Relaxed structures from a DFT study of H2O adsorbed on TiN(111), with a full layer of NH in the places of the next N

They can include metastable forms and reference structures, such as a clean host or a free molecule. Learned potentials proposed many of the starting structures, and made any amorphous part.

A slab (H14N48O13Ti48), relaxed in r2SCAN+rVV10 with the first 48 atoms held:
123
Lattice="10.3475 0 0 -5.1737 8.9612 0 0 0 27" pbc="T T F"
O 1.725 0 5
O 6.898 0 5
O -0.862 1.494 5
O 4.311 1.494 5
O 1.725 2.987 5
O 6.898 2.987 5
O -0.862 4.481 5
O 4.311 4.481 5
O -3.449 5.974 5
O 1.725 5.974 5
O -0.862 7.468 5
O 4.311 7.468 5
Ti 3.449 0 5.95
Ti 8.623 0 5.95
Ti 0.862 1.494 5.95
Ti 6.036 1.494 5.95
Ti -1.725 2.987 5.95
Ti 3.449 2.987 5.95
Ti 0.862 4.481 5.95
Ti 6.036 4.481 5.95
Ti -1.725 5.974 5.95
Ti 3.449 5.974 5.95
Ti -4.311 7.468 5.95
Ti 0.862 7.468 5.95
N 0 0 7.17
N 5.174 0 7.17
N 2.587 1.494 7.17
N 7.761 1.494 7.17
N 0 2.987 7.17
N 5.174 2.987 7.17
N -2.587 4.481 7.17
N 2.587 4.481 7.17
N 0 5.974 7.17
N 5.174 5.974 7.17
N -2.587 7.468 7.17
N 2.587 7.468 7.17
Ti 1.725 0 8.389
Ti 6.898 0 8.389
Ti -0.862 1.494 8.389
Ti 4.311 1.494 8.389
Ti 1.725 2.987 8.389
Ti 6.898 2.987 8.389
Ti -0.862 4.481 8.389
Ti 4.311 4.481 8.389
Ti -3.449 5.974 8.389
Ti 1.725 5.974 8.389
Ti -0.862 7.468 8.389
Ti 4.311 7.468 8.389
N 3.449 0.001 9.611
N 8.624 0 9.611
N 0.863 1.493 9.612
N 6.036 1.494 9.609
N -1.724 2.987 9.611
N 3.448 2.986 9.611
N 0.862 4.48 9.611
N 6.036 4.482 9.61
N -1.725 5.975 9.61
N 3.449 5.974 9.61
N -4.311 7.469 9.611
N 0.862 7.468 9.609
Ti 0.003 0.002 10.841
Ti 5.178 0.002 10.833
Ti 2.584 1.493 10.841
Ti 7.76 1.495 10.833
Ti 0 2.989 10.838
Ti 5.176 2.989 10.832
Ti -2.585 4.481 10.832
Ti 2.588 4.482 10.834
Ti 0 5.976 10.832
Ti 5.172 5.973 10.834
Ti -2.588 7.47 10.838
Ti 2.585 7.467 10.831
N 6.897 0.001 12.049
N 4.313 1.493 12.048
N 4.313 4.483 12.05
N 6.897 5.974 12.049
N -0.861 7.469 12.048
N 4.312 7.466 12.049
N 1.723 0.002 12.064
N -0.86 1.496 12.054
N 1.722 2.986 12.055
N 6.898 2.988 12.051
N -0.862 4.481 12.05
N 1.725 5.975 12.051
Ti 3.451 0 13.285
Ti 8.617 0.006 13.265
Ti 0.867 1.496 13.311
Ti 6.031 1.498 13.287
Ti -1.724 2.987 13.286
Ti 3.454 2.999 13.272
Ti 0.868 4.484 13.284
Ti 6.039 4.487 13.284
Ti -1.718 5.971 13.275
Ti 3.454 5.985 13.288
Ti -4.304 7.471 13.291
Ti 0.862 7.472 13.284
N 5.172 0.001 14.358
N 2.595 1.501 14.356
N 7.76 1.492 14.353
N -0.001 2.99 14.363
N 5.172 2.988 14.354
N -2.585 4.482 14.354
N 2.589 4.484 14.353
N 0 5.975 14.354
N 5.175 5.977 14.359
N -2.582 7.463 14.356
N 2.59 7.473 14.354
N 5.171 8.959 14.365
H 7.737 1.478 15.367
H 2.718 1.558 15.361
H -0.019 3.007 15.377
H 5.169 2.986 15.368
H 2.592 4.476 15.367
H 7.754 4.48 15.369
H -0.01 5.971 15.369
H 5.185 5.977 15.374
H -2.524 7.362 15.364
H 2.565 7.463 15.368
H -0.033 8.948 15.372
H 4.958 8.877 15.354
H 1.629 0.046 16.011
O -3.357 8.941 16.961
H 1.239 0.631 17.366

A slab (H14N48O13Ti48), relaxed in r2SCAN+rVV10 with the first 48 atoms held:
123
Lattice="10.3475 0 0 -5.1737 8.9612 0 0 0 27" pbc="T T F"
O 1.725 0 5
O 6.898 0 5
O -0.862 1.494 5
O 4.311 1.494 5
O 1.725 2.987 5
O 6.898 2.987 5
O -0.862 4.481 5
O 4.311 4.481 5
O -3.449 5.974 5
O 1.725 5.974 5
O -0.862 7.468 5
O 4.311 7.468 5
Ti 3.449 0 5.95
Ti 8.623 0 5.95
Ti 0.862 1.494 5.95
Ti 6.036 1.494 5.95
Ti -1.725 2.987 5.95
Ti 3.449 2.987 5.95
Ti 0.862 4.481 5.95
Ti 6.036 4.481 5.95
Ti -1.725 5.974 5.95
Ti 3.449 5.974 5.95
Ti -4.311 7.468 5.95
Ti 0.862 7.468 5.95
N 0 0 7.17
N 5.174 0 7.17
N 2.587 1.494 7.17
N 7.761 1.494 7.17
N 0 2.987 7.17
N 5.174 2.987 7.17
N -2.587 4.481 7.17
N 2.587 4.481 7.17
N 0 5.974 7.17
N 5.174 5.974 7.17
N -2.587 7.468 7.17
N 2.587 7.468 7.17
Ti 1.725 0 8.389
Ti 6.898 0 8.389
Ti -0.862 1.494 8.389
Ti 4.311 1.494 8.389
Ti 1.725 2.987 8.389
Ti 6.898 2.987 8.389
Ti -0.862 4.481 8.389
Ti 4.311 4.481 8.389
Ti -3.449 5.974 8.389
Ti 1.725 5.974 8.389
Ti -0.862 7.468 8.389
Ti 4.311 7.468 8.389
N 3.45 0 9.611
N 8.622 0 9.611
N 0.863 1.494 9.609
N 6.036 1.494 9.611
N -1.724 2.988 9.609
N 3.449 2.988 9.61
N 0.862 4.481 9.611
N 6.035 4.481 9.61
N -1.723 5.975 9.611
N 3.448 5.975 9.611
N -4.311 7.468 9.61
N 0.863 7.468 9.612
Ti 0.003 0.001 10.832
Ti 5.175 0.002 10.838
Ti 2.588 1.494 10.832
Ti 7.761 1.496 10.833
Ti -0.002 2.984 10.833
Ti 5.173 2.988 10.833
Ti 2.587 4.485 10.839
Ti 7.759 4.48 10.831
Ti 0.004 5.977 10.841
Ti 5.177 5.977 10.834
Ti -2.587 7.469 10.833
Ti 2.586 7.467 10.84
N -0.862 1.495 12.049
N 1.724 2.987 12.048
N -0.863 4.479 12.048
N 6.897 5.975 12.05
N 4.313 7.466 12.049
N 1.724 0 12.051
N 6.895 -0.001 12.054
N 4.312 1.493 12.051
N 6.898 2.988 12.051
N 4.313 4.482 12.05
N 1.725 5.977 12.064
N -0.86 7.47 12.054
Ti 3.45 0 13.285
Ti 8.628 0.013 13.263
Ti 0.865 1.499 13.284
Ti 6.042 1.497 13.286
Ti -1.72 2.996 13.287
Ti 3.454 2.984 13.277
Ti 0.867 4.483 13.286
Ti 6.034 4.484 13.284
Ti -1.73 5.979 13.273
Ti 3.449 5.973 13.292
Ti 0.865 7.469 13.31
Ti 6.031 7.472 13.288
N 5.173 0.002 14.363
N 10.343 0.001 14.354
N 2.587 1.494 14.354
N 7.763 1.494 14.353
N 0 2.989 14.357
N 5.173 2.987 14.355
N -2.586 4.483 14.354
N 2.589 4.473 14.355
N -0.01 5.97 14.354
N 5.172 5.975 14.36
N -2.589 7.467 14.353
N 2.589 7.469 14.368
H 0.006 0.01 15.369
H 5.152 0.009 15.377
H 2.58 1.492 15.369
H 7.769 1.501 15.368
H 0.013 3.002 15.372
H 5.162 2.984 15.369
H 2.627 4.38 15.365
H 7.752 4.478 15.368
H -0.123 5.899 15.361
H 5.157 5.957 15.375
H -2.595 7.45 15.367
H 2.765 7.63 15.354
H 1.727 6.104 16.019
O 1.657 5.856 16.955
H 1.616 6.692 17.427

A slab (H14N48O13Ti48), relaxed in rev-vdW-DF2 with the first 48 atoms held:
123
Lattice="10.362 0 0 -5.181 8.9737 0 0 0 27.0378" pbc="T T F"
O 1.727 0 5.007
O 6.908 0 5.007
O -0.863 1.496 5.007
O 4.317 1.496 5.007
O 1.727 2.991 5.007
O 6.908 2.991 5.007
O -0.863 4.487 5.007
O 4.317 4.487 5.007
O -3.454 5.982 5.007
O 1.727 5.982 5.007
O -0.863 7.479 5.007
O 4.317 7.479 5.007
Ti 3.454 0 5.958
Ti 8.635 0 5.958
Ti 0.863 1.496 5.958
Ti 6.045 1.496 5.958
Ti -1.727 2.991 5.958
Ti 3.454 2.991 5.958
Ti 0.863 4.487 5.958
Ti 6.045 4.487 5.958
Ti -1.727 5.982 5.958
Ti 3.454 5.982 5.958
Ti -4.317 7.479 5.958
Ti 0.863 7.479 5.958
N 0 0 7.18
N 5.181 0 7.18
N 2.591 1.496 7.18
N 7.772 1.496 7.18
N 0 2.991 7.18
N 5.181 2.991 7.18
N -2.591 4.487 7.18
N 2.591 4.487 7.18
N 0 5.982 7.18
N 5.181 5.982 7.18
N -2.591 7.479 7.18
N 2.591 7.479 7.18
Ti 1.727 0 8.401
Ti 6.908 0 8.401
Ti -0.863 1.496 8.401
Ti 4.317 1.496 8.401
Ti 1.727 2.991 8.401
Ti 6.908 2.991 8.401
Ti -0.863 4.487 8.401
Ti 4.317 4.487 8.401
Ti -3.454 5.982 8.401
Ti 1.727 5.982 8.401
Ti -0.863 7.479 8.401
Ti 4.317 7.479 8.401
N 3.454 0.001 9.624
N 8.636 0.001 9.624
N 0.864 1.495 9.625
N 6.044 1.496 9.622
N -1.726 2.992 9.623
N 3.454 2.991 9.624
N 0.864 4.486 9.624
N 6.045 4.489 9.624
N -1.727 5.984 9.624
N 3.455 5.983 9.623
N -4.317 7.479 9.625
N 0.863 7.478 9.622
Ti 5.187 0.002 10.848
Ti 7.771 1.499 10.847
Ti 5.182 2.993 10.848
Ti -2.589 4.487 10.849
Ti 2.592 4.489 10.85
Ti 0.001 5.984 10.847
Ti 2.59 7.478 10.847
Ti 0.002 0.002 10.855
Ti 2.588 1.496 10.856
Ti -0.001 2.993 10.851
Ti 5.18 5.984 10.852
Ti -2.593 7.481 10.856
N 1.724 0 12.079
N 6.907 0.001 12.064
N -0.861 1.499 12.067
N 4.319 1.496 12.064
N 1.725 2.991 12.069
N 6.909 2.992 12.067
N -0.863 4.486 12.066
N 4.319 4.489 12.067
N -3.456 5.984 12.068
N 1.728 5.983 12.067
N -0.862 7.479 12.064
N 4.32 7.476 12.067
Ti 3.458 0.004 13.297
Ti 8.626 0.003 13.273
Ti 0.871 1.498 13.318
Ti 6.043 1.499 13.299
Ti -1.725 2.989 13.302
Ti 3.46 3 13.292
Ti 0.868 4.487 13.299
Ti 6.049 4.493 13.299
Ti -1.721 5.98 13.291
Ti 3.456 5.991 13.302
Ti -4.311 7.483 13.32
Ti 0.861 7.481 13.299
N 0.004 0 14.399
N 5.18 0.001 14.382
N 2.601 1.504 14.377
N 7.774 1.492 14.379
N 0 2.991 14.387
N 5.182 2.992 14.38
N -2.588 4.487 14.379
N 2.592 4.489 14.38
N 0 5.983 14.38
N 5.182 5.984 14.387
N -2.58 7.471 14.377
N 2.593 7.483 14.379
H 10.067 0.001 15.379
H 2.661 1.541 15.399
H 7.743 1.486 15.403
H -0.001 2.993 15.411
H 5.174 2.983 15.404
H -2.59 4.486 15.403
H 2.589 4.474 15.404
H -0.008 5.976 15.403
H 5.18 5.967 15.411
H -2.513 7.415 15.398
H 2.562 7.475 15.403
H -0.034 8.967 15.406
H -3.662 8.952 16.1
O -3.271 8.957 17.001
H -4.03 8.952 17.606

A slab (H14N48O13Ti48), relaxed in vdW-DF2 with the first 48 atoms held:
123
Lattice="10.6041 0 0 -5.3021 9.1834 0 0 0 27.6696" pbc="T T F"
O 1.768 0 5.124
O 7.069 0 5.124
O -0.883 1.531 5.124
O 4.418 1.531 5.124
O 1.768 3.061 5.124
O 7.069 3.061 5.124
O -0.883 4.592 5.124
O 4.418 4.592 5.124
O -3.535 6.122 5.124
O 1.768 6.122 5.124
O -0.883 7.653 5.124
O 4.418 7.653 5.124
Ti 3.534 0 6.098
Ti 8.837 0 6.098
Ti 0.883 1.531 6.098
Ti 6.186 1.531 6.098
Ti -1.768 3.061 6.098
Ti 3.534 3.061 6.098
Ti 0.883 4.592 6.098
Ti 6.186 4.592 6.098
Ti -1.768 6.122 6.098
Ti 3.534 6.122 6.098
Ti -4.418 7.653 6.098
Ti 0.883 7.653 6.098
N 0 0 7.348
N 5.302 0 7.348
N 2.651 1.531 7.348
N 7.953 1.531 7.348
N 0 3.061 7.348
N 5.302 3.061 7.348
N -2.651 4.592 7.348
N 2.651 4.592 7.348
N 0 6.122 7.348
N 5.302 6.122 7.348
N -2.651 7.653 7.348
N 2.651 7.653 7.348
Ti 1.768 0 8.597
Ti 7.069 0 8.597
Ti -0.883 1.531 8.597
Ti 4.418 1.531 8.597
Ti 1.768 3.061 8.597
Ti 7.069 3.061 8.597
Ti -0.883 4.592 8.597
Ti 4.418 4.592 8.597
Ti -3.535 6.122 8.597
Ti 1.768 6.122 8.597
Ti -0.883 7.653 8.597
Ti 4.418 7.653 8.597
N 3.534 0.001 9.848
N 8.838 0.001 9.848
N 0.884 1.53 9.849
N 6.186 1.531 9.846
N -1.767 3.062 9.847
N 3.534 3.061 9.848
N 0.883 4.591 9.848
N 6.186 4.593 9.848
N -1.768 6.123 9.847
N 3.535 6.122 9.847
N -4.418 7.654 9.849
N 0.883 7.653 9.846
Ti 0.003 0.002 11.108
Ti 5.308 0.002 11.101
Ti 2.648 1.531 11.108
Ti 7.952 1.534 11.099
Ti -0.002 3.062 11.105
Ti 5.303 3.062 11.1
Ti -2.649 4.593 11.101
Ti 2.653 4.594 11.101
Ti 0.001 6.125 11.1
Ti 5.3 6.124 11.105
Ti -2.654 7.655 11.108
Ti 2.65 7.652 11.099
N 7.068 0.001 12.343
N -0.882 1.533 12.346
N 4.42 1.531 12.343
N 1.766 3.061 12.347
N 7.07 3.061 12.345
N -0.883 4.591 12.345
N 4.419 4.593 12.345
N 1.768 6.123 12.345
N 7.068 6.123 12.347
N -0.882 7.654 12.343
N 4.42 7.651 12.346
N 1.765 0.001 12.358
Ti 3.537 0.003 13.613
Ti 8.828 0.003 13.588
Ti 0.89 1.533 13.633
Ti 6.183 1.534 13.617
Ti -1.766 3.059 13.617
Ti 3.54 3.071 13.606
Ti 0.888 4.592 13.613
Ti 6.19 4.598 13.613
Ti -1.762 6.119 13.607
Ti 3.537 6.131 13.618
Ti -4.412 7.658 13.632
Ti 0.881 7.655 13.617
N 5.301 0.001 14.695
N 10.603 0 14.708
N 2.659 1.538 14.692
N 7.954 1.528 14.692
N 0 3.061 14.7
N 5.302 3.062 14.693
N -2.649 4.591 14.692
N 2.653 4.593 14.692
N -0.001 6.122 14.693
N 5.302 6.123 14.7
N -2.643 7.647 14.693
N 2.652 7.656 14.692
H 7.939 1.519 15.711
H 2.724 1.582 15.709
H -0.003 3.071 15.72
H 5.296 3.058 15.712
H -2.652 4.592 15.712
H 2.65 4.583 15.712
H -0.007 6.119 15.712
H 5.301 6.107 15.719
H -2.583 7.593 15.709
H 2.636 7.656 15.711
H -0.024 9.179 15.715
H 5.095 9.175 15.706
H 1.612 0.006 16.602
O 2.016 0.001 17.489
H 1.27 0.05 18.106
